Relaxed surfaces of SiNBr (P21/c)

Miller indices refer to the conventional cell with roughly a = 8.5 Å, b = 5.2 Å, c = 5.6 Å, beta = 93.9°. A slab's termination, or an adsorbate's site, needn't be the most stable one. Unless it was free, the lattice is the bulk crystal's, which may come from another functional.

A (100) slab (8 Br, 8 N and 8 Si atoms), relaxed in r2SCAN+rVV10:
24
Lattice="5.2083 0 0 0 5.5221 0 0 0 27.9288" pbc="T T F"
Br 2.56 1.186 6.947
Br 0.044 3.947 6.947
Si 3.114 1.589 9.029
Si 4.698 4.35 9.029
N 4.318 0.47 9.45
N 3.495 3.231 9.45
N 1.714 1.694 10.072
N 0.89 4.456 10.072
Si 0.51 0.576 10.494
Si 2.094 3.337 10.494
Br 5.16 0.971 12.577
Br 2.652 3.732 12.577
Br 2.556 0.891 15.352
Br 0.048 3.652 15.352
Si 3.114 1.286 17.435
Si 4.698 4.048 17.435
N 4.318 0.168 17.857
N 3.494 2.929 17.857
N 1.714 1.392 18.478
N 0.89 4.153 18.478
Si 0.51 0.273 18.9
Si 2.094 3.034 18.9
Br 5.164 0.677 20.981
Br 2.648 3.438 20.981
